Relaxed structures: amorphous SiO2/HfO2 with an oxide layer of 50% Al and 50% Sm

Each slab has the added oxide between SiO2 below and HfO2 above. Learned potentials melted, quenched and relaxed it. DFT then relaxed only its middle, for up to 12 steps.

A slab (Al4Hf24O108Si24Sm4), relaxed in r2SCAN:
164
Lattice="10.5 0 0 0 10.5 0 0 0 29" pbc="T T F"
O 6.117 7.909 5.323
O 3.55 8.438 5.262
O 8.722 7.001 5.494
O 0.806 8.001 5.456
O 2.307 5.9 5.703
O 5.354 0.035 5.921
Si 2.321 7.546 5.884
Si 4.986 8.916 5.948
O 6.654 5.325 5.964
Si 7.18 6.887 6.054
O 6.625 2.439 6.325
Si 10.06 7.42 6.36
Si 6.469 0.862 6.846
O 7.717 10.283 6.79
O 0.992 3.598 6.897
Si 6.401 3.985 6.907
Si 1.484 5.181 6.951
O 0.138 6.085 7.121
O 9.618 8.591 7.412
O 4.889 4.062 7.476
O 7.299 7.582 7.54
O 2.421 7.739 7.499
O 4.834 8.659 7.555
Si 8.091 9.01 7.777
O 7.447 4.266 8.106
Si 1.266 2.675 8.232
O 2.571 5.163 8.177
O 0.709 1.144 8.344
Si 3.432 8.661 8.349
O 2.777 10.134 8.341
O 2.889 2.609 8.423
O 6.251 1.048 8.471
Si 3.678 4.028 8.543
Si 1.635 0.207 9.341
O 7.924 9.576 9.269
O 0.649 3.526 9.469
Si 7.365 4.851 9.613
Si 6.79 0.19 9.759
O 8.676 5.753 9.776
O 3.628 8.334 9.899
O 6.025 5.702 10.045
O 0.612 9.698 10.047
O 4.218 3.936 10.055
O 2.386 0.914 10.609
O 7.498 3.61 10.632
O 10.384 7.383 10.614
O 5.872 9.821 10.702
O 7.696 1.051 10.853
Si 4.694 5.209 10.906
O 3.35 6.133 10.972
Si 0.518 3.509 11.073
Si 9.545 6.125 11.08
Si 3.261 7.718 11.333
Si 0.377 8.742 11.338
O 9.848 2.428 11.393
Si 8.237 2.454 11.459
O 0.036 4.953 11.583
O 1.904 3.133 11.823
O 1.88 8.329 11.917
Si 2.586 1.666 12.016
Sm 7.399 9.214 12.214
O 8.544 6.473 12.294
O 5.107 4.989 12.439
O 9.769 9.232 12.401
O 4.156 1.674 12.453
O 4.381 7.874 12.529
O 7.872 2.704 13.004
O 1.735 0.995 13.229
O 6.337 0.183 13.436
Si 5.154 1.213 13.674
Hf 5.161 6.506 13.704
Al 8.068 6.296 13.933
O 6.809 7.562 13.878
O 5.71 2.586 14.438
Si 7.195 3.274 14.35
O 7.023 4.921 14.356
Si 1.182 0.537 14.66
O 4.196 0.676 14.874
O 1.456 9.449 14.898
O 10.107 0.855 14.978
O 9.142 6.689 15.209
O 4.178 6.948 15.376
O 8.081 2.825 15.617
O 0.064 3.9 15.567
Sm 9.968 8.79 15.738
O 3.717 4.155 15.811
Al 9.793 2.367 15.94
O 1.905 1.229 15.96
Sm 3.581 9.231 15.952
Hf 3.729 2.247 16.303
Hf 10.13 5.477 16.553
Al 3.972 5.665 16.562
O 0.749 7.141 16.748
O 4.072 0.414 17.438
O 10.307 1.994 17.633
O 5.296 2.657 17.648
O 5.478 5.707 17.629
O 5.352 8.816 17.566
O 0.002 9.772 17.615
O 8.027 9 17.704
Sm 6.485 0.481 17.845
O 8.129 5.789 17.805
O 2.922 6.178 17.86
O 2.628 2.441 18.031
O 2.451 9.081 17.981
O 7.773 2.35 18.111
Hf 1.469 0.674 18.16
Hf 6.702 7.473 18.238
Hf 6.768 4.05 18.29
O 0.083 4.908 18.421
Al 1.675 7.452 18.355
O 0.107 7.58 19.317
Hf 9.432 9.342 19.305
Hf 4.093 9.361 19.348
Hf 9.268 2.112 19.399
Hf 4.068 2.333 19.452
Hf 4.08 5.762 19.53
Hf 9.376 5.917 19.538
O 5.33 0.491 19.679
O 0.146 0.573 19.732
O 5.475 4.096 19.747
O 5.338 7.495 19.688
O 8.112 0.453 19.789
O 2.782 0.554 19.861
O 8.252 4.085 19.883
O 2.761 7.499 19.932
O 8.046 7.562 19.866
O 2.95 4.089 19.985
O 3.983 2.305 21.572
O 9.232 2.302 21.57
O 3.984 5.793 21.57
O 9.232 5.799 21.569
O 3.986 9.294 21.566
O 9.239 9.296 21.569
O 1.453 2.297 21.761
O 6.704 2.299 21.764
O 1.454 5.796 21.761
O 6.705 5.797 21.766
O 1.459 9.297 21.768
O 6.709 9.295 21.758
Hf 7.822 0.549 22.046
Hf 2.573 7.546 22.048
Hf 2.57 0.549 22.05
Hf 2.574 4.048 22.052
Hf 7.822 4.048 22.052
Hf 7.825 7.546 22.052
Hf 5.238 9.294 23.15
Hf 5.235 2.297 23.157
Hf 10.484 2.297 23.155
Hf 5.236 5.795 23.158
Hf 10.487 5.796 23.155
Hf 10.486 9.296 23.157
O 3.939 0.549 23.521
O 9.187 0.551 23.523
O 3.94 4.054 23.531
O 9.191 4.054 23.528
O 3.942 7.547 23.52
O 9.193 7.549 23.527
O 1.129 0.549 23.579
O 6.38 0.544 23.571
O 1.134 4.045 23.578
O 6.384 4.044 23.582
O 1.135 7.544 23.578
O 6.385 7.549 23.578

A slab (Al4Hf24O108Si24Sm4), relaxed in r2SCAN:
164
Lattice="10.5 0 0 0 10.5 0 0 0 29" pbc="T T F"
O 10.174 3.996 5.329
O 0.719 6.55 5.397
O 10.313 9.225 5.49
O 7.575 3.194 5.631
O 9.475 1.37 5.72
O 2.319 4.42 5.707
O 6.128 1.006 5.807
Si 9.132 2.937 6.037
O 4.923 3.544 5.982
Si 0.816 5 5.961
Si 0.765 8.012 6.1
O 4.152 6.164 6.25
O 2.261 8.677 6.161
Si 6.217 2.586 6.308
Si 10.264 0.127 6.374
O 5.412 8.695 6.384
Si 3.755 4.588 6.48
O 3.888 0.28 6.56
O 1.303 0.606 6.59
Si 5.433 10.312 6.701
Si 2.505 10.096 6.963
Si 4.936 7.294 7.126
O 9.269 3.171 7.642
O 0.504 5.069 7.559
O 6.242 6.45 7.573
O 0.287 7.834 7.645
O 9.679 10.195 7.837
O 6.409 2.52 7.933
O 3.454 4.271 8.044
O 8.171 8.088 7.994
O 6.099 10.469 8.184
Si 9.75 4.507 8.427
O 4.032 7.667 8.43
Si 9.619 8.668 8.395
O 8.523 5.543 8.553
Si 7.463 6.754 8.566
O 2.544 9.824 8.555
Si 6.594 1.3 8.994
O 8.114 1.116 9.449
Si 2.798 4.054 9.495
Si 3.365 8.739 9.473
O 1.644 2.851 9.554
O 2.027 5.444 9.901
O 9.896 4.013 9.978
O 9.763 8.286 9.953
O 7.263 7.288 10.128
O 5.708 1.54 10.328
O 2.301 8.01 10.418
Si 0.431 2.917 10.641
O 3.859 3.689 10.605
O 4.466 9.355 10.554
Si 8.724 0.795 10.907
O 10.213 1.445 10.908
Si 1.919 6.571 11.047
Si 8.469 8.085 10.966
O 8.389 9.743 11.305
O 0.544 6.649 11.804
Si 6.167 1.634 11.863
O 7.798 1.645 11.973
O 0.846 3.6 12.048
O 3.11 6.182 12.155
Si 4.641 9.474 12.175
O 8.671 7.284 12.329
O 5.883 0.092 12.555
O 5.484 2.78 12.714
Sm 3.247 3.727 12.662
O 3.335 10.143 12.797
O 4.916 8.031 12.875
Sm 9.763 5.084 12.976
Si 4.152 6.665 13.348
O 5.02 5.325 13.503
O 2.353 1.89 13.746
Sm 10.316 8.339 13.682
O 7.711 4.3 13.831
Si 2.506 0.274 14.051
Al 7.168 0.263 14.135
Al 5.971 3.93 14.097
O 8.432 9.56 14.196
O 1.143 9.995 14.191
O 0.666 6.238 14.313
O 3.221 6.862 14.677
O 7.464 1.82 14.754
O 2.276 4.35 14.966
O 4.69 3.202 15.164
Si 1.959 5.921 15.201
Al 8.178 3.315 15.27
O 6.201 9.929 15.303
O 3.329 0.481 15.458
O 9.862 3.673 15.56
Hf 2.876 2.535 15.66
O 9.544 7.632 15.723
Hf 7.712 8.631 15.905
O 6.462 7.141 16.077
O 6.971 4.014 16.375
O 1.672 6.197 16.784
Sm 5.08 0.285 17.065
O 1.271 1.986 17.116
O 3.894 2.318 17.431
O 3.896 8.82 17.424
O 9.075 9.316 17.429
Hf 10.366 3.657 17.49
Hf 0.087 7.418 17.504
O 1.119 9.224 17.51
O 4.425 5.496 17.593
O 9.581 5.568 17.64
Hf 5.547 3.626 17.671
Hf 5.296 7.377 17.668
O 9.155 2.061 17.752
O 6.535 9.208 17.778
Hf 10.459 0.401 17.925
O 6.456 1.801 18.259
O 1.577 3.999 18.659
Hf 2.832 5.61 18.938
Hf 2.655 2.12 19.037
O 6.844 7.079 18.988
Hf 2.624 9.068 18.962
Al 7.911 2.444 19.127
O 6.856 4.08 19.129
Hf 8.169 5.577 19.066
O 1.546 7.23 19.077
Hf 7.986 8.988 19.095
O 1.359 0.492 19.316
O 3.9 0.356 19.353
O 9.351 7.461 19.38
O 9.113 0.225 19.512
O 4.001 3.793 19.512
O 9.302 3.78 19.48
O 4.055 7.354 19.494
O 2.857 2.112 21.112
O 8.107 2.114 21.117
O 2.848 5.598 21.115
O 8.098 5.598 21.117
O 2.855 9.101 21.114
O 8.107 9.101 21.115
O 0.131 2.103 21.307
O 5.382 2.107 21.309
O 0.125 5.6 21.311
O 5.374 5.606 21.316
O 0.131 9.098 21.303
O 5.377 9.103 21.31
Hf 4.266 0.356 21.598
Hf 9.518 0.35 21.597
Hf 4.261 3.854 21.602
Hf 9.508 3.85 21.602
Hf 9.513 7.349 21.599
Hf 4.261 7.353 21.602
Hf 1.598 2.103 22.695
Hf 6.849 2.106 22.699
Hf 1.593 5.598 22.699
Hf 6.845 5.603 22.702
Hf 1.597 9.098 22.695
Hf 6.847 9.103 22.697
O 0.45 0.348 23.122
O 2.889 0.355 23.063
O 5.701 0.354 23.125
O 8.14 0.355 23.064
O 0.443 3.85 23.128
O 2.885 3.852 23.073
O 5.694 3.854 23.131
O 8.135 3.854 23.078
O 0.446 7.351 23.127
O 2.885 7.351 23.07
O 5.696 7.358 23.132
O 8.137 7.351 23.068

A slab (Al4Hf24O108Si24Sm4), relaxed in r2SCAN:
164
Lattice="10.5 0 0 0 10.5 0 0 0 29" pbc="T T F"
O 3.506 0.895 5.275
O 6.03 0.002 5.402
O 0.724 1.404 5.426
O 8.492 1.073 5.503
O 3.828 8.836 5.714
Si 4.524 10.298 5.938
Si 2.151 1.126 6.158
Si 7.138 0.727 6.348
Si 9.848 1.529 6.283
O 7.426 4.479 6.332
O 1.508 7.546 6.276
O 4.62 3.964 6.387
O 1.972 4.996 6.484
O 9.909 5.659 6.566
O 9.697 3.078 6.689
Si 2.565 8.672 6.758
O 6.497 2.115 6.919
Si 0.924 6.165 6.95
O 1.912 10.171 6.88
Si 6.124 3.7 6.99
Si 8.919 4.444 7.037
O 2.488 2.455 7.054
Si 3.104 3.962 7.055
O 7.571 10.186 7.532
O 4.598 0.019 7.576
O 9.974 0.565 7.596
O 3.237 8.404 8.233
Si 8.942 10.105 8.414
O 6.092 4.233 8.534
O 3.309 4.565 8.52
O 0.801 6.593 8.519
O 9.435 8.549 8.648
O 8.658 4.427 8.656
Si 4.135 9.627 8.861
Si 10.223 7.392 9.446
O 5.2 8.677 9.647
O 3.444 0.081 9.979
O 8.877 0.192 9.979
Si 3.366 5.017 10.045
Si 6.055 3.877 10.099
O 9.174 6.373 10.138
Si 8.804 4.805 10.199
O 6.024 2.289 10.303
O 3.432 6.614 10.295
O 2.079 4.273 10.645
O 0.546 7.925 10.743
O 4.696 4.448 10.768
Si 4.593 7.672 10.796
O 7.354 4.521 10.853
O 9.946 3.952 10.993
Si 3.924 10.329 11.529
Si 8.828 0.378 11.644
O 5.745 6.926 11.558
O 5.487 0.169 11.681
Si 0.896 4.126 11.712
Si 6.13 1.651 11.815
O 3.766 8.714 11.815
O 7.712 1.488 12.051
Si 0.365 7.204 12.178
O 8.339 9.446 12.265
O 0.862 5.637 12.374
O 10.114 0.914 12.486
O 3.089 0.552 12.691
O 9.36 7.146 12.748
O 1.323 3.041 12.814
O 5.335 2.525 12.89
O 1.347 7.858 13.248
Si 8.591 8.393 13.461
Sm 5.424 6.349 13.6
Sm 3.398 2.553 13.921
Hf 10.402 1.954 14.238
O 7.251 7.722 14.173
Sm 2.527 9.42 14.215
O 3.553 4.874 14.346
O 4.026 7.743 14.626
Sm 1.588 5.992 14.662
O 9.509 8.976 14.657
O 0.002 3.936 14.778
O 1.557 1.039 15.065
O 8.727 1.318 15.07
O 6.602 10.151 15.059
O 6.006 4.75 15.153
Al 6.923 8.577 15.715
Si 7.35 0.859 15.791
O 6.426 2.211 15.774
O 10.118 6.301 15.854
O 1.695 7.957 15.908
Al 4.29 4.639 16.009
Si 6.676 3.724 16.214
Al 9.846 4.624 16.232
O 3.642 3.002 16.26
Hf 10.164 8.222 16.447
O 8.205 4.04 16.665
Hf 3.687 7.855 16.712
O 5.741 7.873 16.814
Al 1.272 1.07 16.881
O 0.006 2.276 16.864
O 8.15 8.279 16.942
O 3.493 9.84 16.86
O 3.424 5.792 17.019
O 0.318 10.107 17.279
O 7.447 0.37 17.36
O 5.629 4.153 17.422
O 10.408 4.627 17.914
O 2.439 1.284 18.211
Hf 3.892 2.756 18.311
Hf 9.235 2.782 18.344
O 10.3 7.834 18.465
Hf 6.88 7.904 18.638
O 7.236 2.633 18.706
O 3.49 7.94 18.682
Hf 3.536 10.015 18.918
O 4.953 1.165 19.028
O 8.118 6.376 19.028
O 2.596 3.983 19.11
O 5.569 6.387 19.162
Hf 10.315 9.791 19.208
Hf 6.969 0.658 19.274
O 9.27 1.094 19.313
Hf 6.804 4.734 19.259
Hf 3.399 5.865 19.314
Hf 10.213 5.973 19.346
O 5.593 9.33 19.535
O 1.594 6.39 19.741
O 8.34 9.21 19.691
O 5.059 3.9 19.837
O 8.844 4.146 19.833
O 1.709 9.537 19.792
O 3.437 5.232 21.389
O 6.942 5.231 21.385
O 10.452 5.231 21.389
O 3.446 10.481 21.396
O 6.95 10.482 21.398
O 10.451 10.483 21.392
O 3.449 2.705 21.589
O 6.953 2.706 21.586
O 10.452 2.705 21.591
O 3.445 7.956 21.59
O 6.947 7.955 21.581
O 10.445 7.957 21.584
Hf 1.7 3.822 21.877
Hf 5.199 3.821 21.87
Hf 8.703 3.82 21.873
Hf 1.695 9.073 21.877
Hf 5.197 9.073 21.88
Hf 8.697 9.073 21.876
Hf 3.451 1.236 22.98
Hf 6.952 1.238 22.98
Hf 10.451 1.234 22.98
Hf 3.443 6.483 22.974
Hf 6.944 6.486 22.969
Hf 10.445 6.487 22.974
O 5.192 5.192 23.339
O 8.696 5.195 23.34
O 1.702 2.385 23.407
O 5.203 2.385 23.4
O 8.701 2.386 23.407
O 1.696 5.193 23.351
O 1.692 7.635 23.404
O 5.197 7.633 23.402
O 8.693 7.635 23.401
O 1.698 10.442 23.352
O 5.2 10.443 23.353
O 8.704 10.443 23.35

A slab (Al4Hf24O108Si24Sm4), relaxed in r2SCAN:
164
Lattice="10.5 0 0 0 10.5 0 0 0 29" pbc="T T F"
O 4.682 3.587 5.313
O 3.889 1.062 5.397
O 7.399 4.626 5.425
O 5.248 6.187 5.391
O 4.439 8.883 5.487
O 2.062 2.992 5.75
O 0.279 1.008 5.83
Si 5.783 4.693 5.808
Si 3.622 2.554 6.036
O 9.86 3.636 6.001
O 8.658 9.953 6.086
O 9.553 6.292 6.159
Si 5.192 7.603 6.185
Si 4.602 10.347 6.194
Si 0.587 2.57 6.322
Si 8.778 4.847 6.325
O 6.201 0.14 6.362
O 6.732 8.081 6.462
O 0.325 8.695 6.597
Si 10.162 10.208 6.627
Si 7.301 9.563 6.865
Si 10.303 7.266 7.251
O 5.727 4.439 7.401
O 4.367 7.405 7.556
O 3.867 2.398 7.656
O 4.069 10.345 7.74
O 0.714 2.523 7.937
O 8.222 4.952 7.872
O 1.017 6.368 7.867
O 10.142 0.188 8.181
O 9.318 7.638 8.495
O 7.586 9.566 8.467
Si 6.739 4.906 8.559
Si 4.22 1.172 8.682
O 5.921 1.45 8.701
Si 10.347 1.604 8.949
Si 4.479 6.776 9.029
O 5.953 6.128 9.246
O 8.71 1.974 9.281
O 3.187 5.836 9.322
Si 1.602 6.286 9.381
Si 8.538 8.669 9.477
Si 7.075 2.139 9.636
O 6.843 3.753 9.677
O 1.722 7.83 9.95
O 4.583 8.077 10.035
O 3.831 1.211 10.216
O 0.572 1.255 10.34
O 0.64 5.505 10.427
O 9.502 9.588 10.394
O 7.74 7.747 10.568
O 6.534 1.611 11.092
Si 10.475 0.047 11.27
Si 4.977 1.235 11.462
Si 1.842 8.162 11.507
Si 4.718 8.602 11.549
O 1.215 9.611 11.823
O 5.027 10.14 11.812
O 2.23 4.627 12.146
Si 0.836 5.406 12.111
Si 7.526 7.585 12.18
O 3.297 8.203 12.23
O 1.055 7.087 12.439
O 5.841 7.74 12.375
O 4.364 2.268 12.498
O 9.807 0.6 12.583
O 8.433 8.648 12.924
Al 3.181 3.493 13.009
O 7.568 6.186 13.003
O 10.213 5.019 13.157
Al 8.691 10.251 13.574
O 7.244 0.59 13.814
O 4.34 4.55 13.855
Hf 5.691 5.952 13.959
O 2.189 2.629 14.112
Sm 0.826 8.713 14.351
O 2.189 0.025 14.855
O 5.052 0.635 15.145
O 6.687 4.727 15.094
Sm 8.904 5.367 15.062
O 9.504 9.778 15.08
Si 6.644 0.419 15.283
Si 2.037 1.597 15.312
O 5.029 7.246 15.268
Sm 5.192 2.958 15.445
O 10.054 7.255 15.61
O 2.044 7.834 15.941
Sm 3.825 9.356 15.994
O 6.917 9.517 16.021
O 0.631 1.709 16.119
O 7.198 1.725 16.142
O 7.564 6.98 16.309
O 3.227 2.084 16.385
Hf 8.685 8.618 16.541
Al 5.906 7.089 16.822
Hf 0.854 6.754 17.283
O 9.649 5.294 17.439
O 5.472 3.015 17.706
O 2.101 5.225 17.663
O 4.903 8.302 17.724
O 8.962 0.095 17.804
O 2.482 10.471 17.8
O 5.222 5.887 17.931
Hf 0.301 1.318 17.992
O 5.55 0.499 18.096
Hf 7.341 1.657 18.189
O 10.021 8.194 18.158
Hf 3.807 1.718 18.338
O 9.394 2.619 18.427
O 2.191 7.636 18.609
O 1.736 2.462 18.789
Al 3.923 7.018 18.765
O 7.377 8.48 18.848
Hf 9.033 4.553 19.228
Hf 5.632 4.418 19.329
O 7.286 3.217 19.416
Hf 2.171 4.343 19.417
Hf 5.686 9.465 19.405
Hf 2.344 9.43 19.507
Hf 9.012 9.423 19.477
O 3.959 3.211 19.667
O 0.431 10.48 19.756
O 7.433 0.343 19.912
O 3.837 0.355 19.949
O 0.362 5.285 19.904
O 7.409 5.623 19.869
O 3.792 5.662 19.934
O 4.089 8.331 19.997
O 2.143 4.388 21.566
O 5.642 4.388 21.566
O 9.137 4.389 21.569
O 2.153 9.638 21.562
O 5.654 9.637 21.567
O 9.148 9.64 21.563
O 2.146 1.667 21.756
O 5.647 1.666 21.763
O 9.146 1.67 21.76
O 2.147 6.917 21.76
O 5.649 6.917 21.762
O 9.148 6.917 21.761
Hf 0.396 0.555 22.042
Hf 3.896 0.553 22.046
Hf 7.397 0.553 22.049
Hf 0.396 5.804 22.049
Hf 3.897 5.804 22.047
Hf 7.396 5.802 22.05
Hf 2.143 3.139 23.149
Hf 2.15 8.391 23.148
Hf 9.15 8.39 23.15
Hf 5.643 3.141 23.152
Hf 9.143 3.14 23.153
Hf 5.651 8.39 23.153
O 0.389 4.435 23.523
O 3.892 4.438 23.524
O 7.386 4.435 23.527
O 0.399 9.686 23.515
O 3.901 9.689 23.524
O 7.402 9.687 23.525
O 0.395 1.992 23.573
O 3.891 1.995 23.572
O 7.395 1.993 23.577
O 0.4 7.244 23.576
O 3.898 7.247 23.572
O 7.401 7.243 23.578

A slab (Al4Hf24O108Si24Sm4), relaxed in r2SCAN:
164
Lattice="10.5 0 0 0 10.5 0 0 0 29" pbc="T T F"
O 6.337 0.711 5.329
O 6.951 3.549 5.259
O 4.456 2.57 5.63
O 8.089 6.135 5.585
O 9.718 8.455 5.642
Si 6.037 2.273 5.771
O 7.079 8.586 5.811
O 1.895 8.942 5.793
O 0.237 0.528 5.936
Si 7.242 4.876 6.232
Si 8.378 7.651 6.177
Si 0.393 9.435 6.235
O 2.039 2.406 6.266
O 3.613 6.975 6.321
O 4.548 9.423 6.301
Si 6.135 9.835 6.25
O 5.799 5.492 6.625
Si 3.227 8.515 6.648
Si 0.662 1.818 6.842
O 9.952 2.892 6.757
Si 3.451 2.865 6.885
O 3.433 4.455 7.168
Si 4.321 5.8 7.191
O 6.229 2.314 7.368
O 8.01 4.345 7.576
O 6.647 10.227 7.748
O 8.595 7.397 7.764
O 0.296 9.447 7.848
Si 8.977 3.139 8.04
O 2.76 8.645 8.222
O 3.767 2.085 8.303
Si 6.831 1.205 8.369
O 0.946 1.65 8.453
O 8.358 1.677 8.471
O 4.397 6.359 8.688
Si 1.286 8.733 8.91
O 0.512 7.299 9.086
Si 9.357 7.542 9.225
O 9.799 3.382 9.44
Si 4.592 2.474 9.649
O 5.095 3.986 9.631
O 5.93 1.453 9.751
O 9.13 9.087 9.751
Si 0.25 2.088 9.876
Si 4.745 5.567 10.047
O 1.24 9.607 10.247
O 9.042 6.623 10.54
O 9.942 0.912 10.674
O 6.044 6.099 10.739
O 3.315 5.588 10.765
Si 10.181 9.806 10.802
O 1.363 2.608 10.892
O 3.883 2.213 11.108
Sm 7.569 5.172 11.941
Si 2.512 2.67 12.004
O 1.073 6.333 12.016
Al 10.076 7.171 11.994
O 10.109 8.928 12.13
Si 2.532 5.71 12.174
Sm 5.888 1.265 12.619
O 2.493 4.131 12.652
O 7.304 2.952 12.866
O 3.49 6.585 13.123
O 2.462 1.58 13.202
O 9.009 6.519 13.211
O 6.187 5.744 13.511
O 7.605 0.465 13.578
O 7.311 8.427 13.623
O 9.779 2.074 14.03
O 4.683 2.691 13.97
Si 8.339 2.734 14.2
O 8.632 4.377 14.286
O 4.448 0.278 14.372
Al 6.377 7.224 14.397
Si 3.53 1.652 14.478
Si 7.913 9.661 14.456
Si 8.915 5.891 14.728
Si 3.543 6.879 14.727
O 4.819 8.035 14.913
O 9.443 9.513 15.025
O 2.088 7.398 15.065
Sm 5.783 4.269 15.194
O 4.133 5.646 15.521
O 7.498 2.549 15.599
O 10.191 6.249 15.576
O 7.533 6.365 15.575
Sm 0.296 1.064 15.698
Al 5.076 9.701 15.651
O 2.727 2.085 15.793
Hf 0.403 8.127 15.786
O 6.888 9.709 15.78
O 1.585 9.776 15.913
O 4.284 10.257 17.086
O 9.204 0.919 17.375
O 0.773 3.839 17.38
O 6.235 4.32 17.468
O 8.983 7.97 17.465
O 8.752 4.446 17.617
O 1.05 7.956 17.636
O 6.432 7.909 17.701
O 1.456 0.92 17.835
O 6.626 0.899 17.777
Hf 7.76 2.64 17.823
Hf 2.38 2.82 17.794
O 3.357 4.6 17.948
Hf 7.774 6.223 17.891
O 3.49 7.653 17.874
Hf 2.501 9.503 17.866
Hf 7.72 9.631 17.873
Al 2.797 6.16 18.546
O 4.064 2.406 18.932
Hf 10.312 4.355 19.058
Hf 5.174 0.754 19.152
Hf 10.419 0.916 19.176
Hf 5.093 4.336 19.163
Hf 5.077 7.885 19.207
Hf 10.293 7.943 19.197
O 9.222 2.595 19.309
O 9.251 6.2 19.319
O 9.206 9.709 19.326
O 6.574 6.045 19.529
O 1.306 6.069 19.492
O 3.941 9.662 19.468
O 1.3 2.717 19.624
O 6.535 2.721 19.576
O 1.255 9.58 19.599
O 6.544 9.586 19.596
O 4.111 6.121 19.73
O 0.157 0.874 21.257
O 5.406 0.875 21.264
O 0.157 4.375 21.259
O 5.407 4.374 21.265
O 0.158 7.874 21.259
O 5.408 7.873 21.264
O 2.685 0.869 21.459
O 7.933 0.869 21.46
O 2.685 4.37 21.458
O 7.933 4.37 21.459
O 2.686 7.87 21.456
O 7.935 7.869 21.46
Hf 1.572 2.619 21.742
Hf 6.821 2.62 21.748
Hf 1.572 6.119 21.742
Hf 6.821 6.119 21.748
Hf 1.573 9.619 21.743
Hf 6.822 9.618 21.749
Hf 4.157 0.868 22.849
Hf 9.41 0.869 22.843
Hf 4.157 4.369 22.848
Hf 9.409 4.369 22.844
Hf 4.157 7.868 22.847
Hf 9.41 7.867 22.846
O 0.204 2.621 23.215
O 5.453 2.621 23.222
O 0.205 6.122 23.216
O 5.453 6.122 23.222
O 0.204 9.623 23.216
O 5.453 9.621 23.221
O 3.012 2.62 23.27
O 8.264 2.62 23.27
O 3.011 6.119 23.269
O 8.264 6.118 23.273
O 3.012 9.619 23.271
O 8.264 9.619 23.271

A slab (Al4Hf24O108Si24Sm4), relaxed in r2SCAN:
164
Lattice="10.5 0 0 0 10.5 0 0 0 29" pbc="T T F"
O 7.549 8.555 5.476
O 10.416 8.448 5.613
O 9.002 6.321 5.657
O 5.518 10.246 5.82
O 6.22 2.295 6.008
Si 8.935 7.883 6.017
O 3.552 1.296 6.118
O 8.865 1.651 6.201
O 2.268 9.375 6.229
O 0.997 1.225 6.346
O 2.024 6.709 6.27
O 0.493 4.634 6.416
Si 5.123 1.172 6.498
O 8.237 4.099 6.467
Si 1.264 8.144 6.517
Si 6.49 9.203 6.555
Si 7.66 2.62 6.72
Si 9.44 5.14 6.686
Si 2.34 0.419 6.752
Si 1.809 5.321 7.136
Si 10.136 1.412 7.171
O 3.163 4.462 7.439
O 5.609 8.139 7.41
O 8.773 8.165 7.626
O 7.305 10.165 7.603
O 9.89 0.076 8.049
O 5.156 1.197 8.136
O 0.75 8.021 8.066
O 10.246 2.674 8.2
O 9.471 5.821 8.163
O 7.465 2.416 8.324
Si 8.641 9.618 8.328
O 2.434 0.303 8.362
O 1.423 5.681 8.689
O 5.323 3.706 8.836
Si 4.047 4.688 8.831
O 4.529 6.225 8.842
Si 0.167 6.698 8.862
Si 5.025 7.752 8.886
Si 6.013 2.256 9.033
O 3.753 8.69 9.303
Si 2.83 9.964 9.707
Si 10.293 2.725 9.832
O 6.279 7.891 9.871
O 8.523 9.37 9.903
O 9.333 3.947 10.215
O 1.38 2.915 10.253
O 3.314 4.554 10.308
O 10.238 6.855 10.415
O 6.236 2.196 10.601
O 1.523 9.768 10.583
Si 7.203 8.927 10.688
O 3.757 0.344 10.842
O 9.884 1.545 10.932
O 6.387 10.287 11.012
Si 2.097 4.016 11.203
Sm 8.021 2.892 11.61
Si 10.092 6.021 11.796
Si 4.982 10.405 11.834
O 0.972 5.059 11.921
Sm 1.397 0.845 12.085
O 7.557 8.165 12.06
O 8.697 5.231 12.179
O 4.921 8.831 12.38
O 2.496 3.282 12.603
O 10.146 7.074 13.043
Si 6.292 8.236 13.108
O 4.97 0.844 13.173
O 6.61 3.877 13.223
Al 7.306 5.463 13.22
O 6.054 6.665 13.447
O 1.814 10.018 13.771
Al 1.724 4.24 14.036
O 6.72 9.334 14.194
O 1.016 2.739 14.598
Sm 5.025 3.132 14.577
O 3.316 4.761 14.637
Si 9.954 6.632 14.599
Al 5.396 10.359 14.67
O 0.536 5.471 14.835
O 8.294 5.969 14.753
O 4.064 9.261 15.042
Si 2.47 9.637 15.181
O 9.74 0.537 15.518
O 9.752 7.922 15.541
O 5.743 1.21 15.703
Sm 3.812 6.689 15.689
O 6.14 4.808 15.822
Si 7.079 6.139 15.903
O 6.182 7.467 15.928
O 1.995 8.21 15.89
Al 9.201 9.525 16.135
O 2.227 0.326 16.24
Hf 0.706 1.687 16.198
O 7.759 9.505 17.209
O 2.159 2.913 17.399
O 2.326 6.057 17.446
O 7.612 6.103 17.437
O 10.111 2.924 17.491
O 4.873 2.829 17.642
O 7.384 2.775 17.623
O 10.324 9.484 17.564
O 10.266 6.143 17.662
O 4.955 6.286 17.727
Hf 0.937 7.789 17.667
O 5.096 9.738 17.727
Hf 6.147 1.125 17.758
Hf 1.02 4.452 18
Hf 6.283 8.099 17.952
Hf 6.22 4.397 18.056
O 2.512 8.155 18.896
O 7.684 0.816 19.096
Hf 3.414 2.639 19.085
Hf 8.88 2.625 19.094
Hf 9.026 9.765 19.139
O 2.497 0.873 19.177
Hf 3.581 6.23 19.188
Hf 8.906 6.201 19.192
Hf 3.668 9.835 19.221
O 7.755 7.955 19.305
O 7.714 4.505 19.413
O 2.415 4.474 19.465
O 10.108 0.976 19.631
O 5.007 1.065 19.555
O 10.234 4.441 19.617
O 4.946 4.542 19.623
O 10.307 7.898 19.584
O 4.981 7.959 19.639
O 3.819 2.728 21.272
O 9.072 2.732 21.262
O 3.821 6.225 21.271
O 9.072 6.224 21.262
O 3.824 9.725 21.27
O 9.075 9.724 21.262
O 1.099 2.72 21.464
O 6.346 2.724 21.467
O 1.099 6.22 21.466
O 6.348 6.223 21.467
O 1.102 9.721 21.461
O 6.349 9.723 21.462
Hf 10.489 0.969 21.746
Hf 10.486 4.471 21.749
Hf 10.489 7.969 21.746
Hf 5.237 0.972 21.755
Hf 5.234 4.474 21.757
Hf 5.237 7.974 21.755
Hf 7.824 2.723 22.849
Hf 7.825 9.722 22.847
Hf 2.57 2.719 22.856
Hf 2.571 6.219 22.856
Hf 7.825 6.221 22.85
Hf 2.572 9.719 22.853
O 3.867 0.973 23.227
O 9.119 0.975 23.216
O 3.865 4.474 23.23
O 9.118 4.476 23.223
O 3.867 7.972 23.227
O 9.119 7.972 23.218
O 1.425 0.968 23.277
O 6.68 0.972 23.277
O 1.424 4.468 23.279
O 6.677 4.473 23.28
O 1.425 7.971 23.277
O 6.679 7.974 23.278
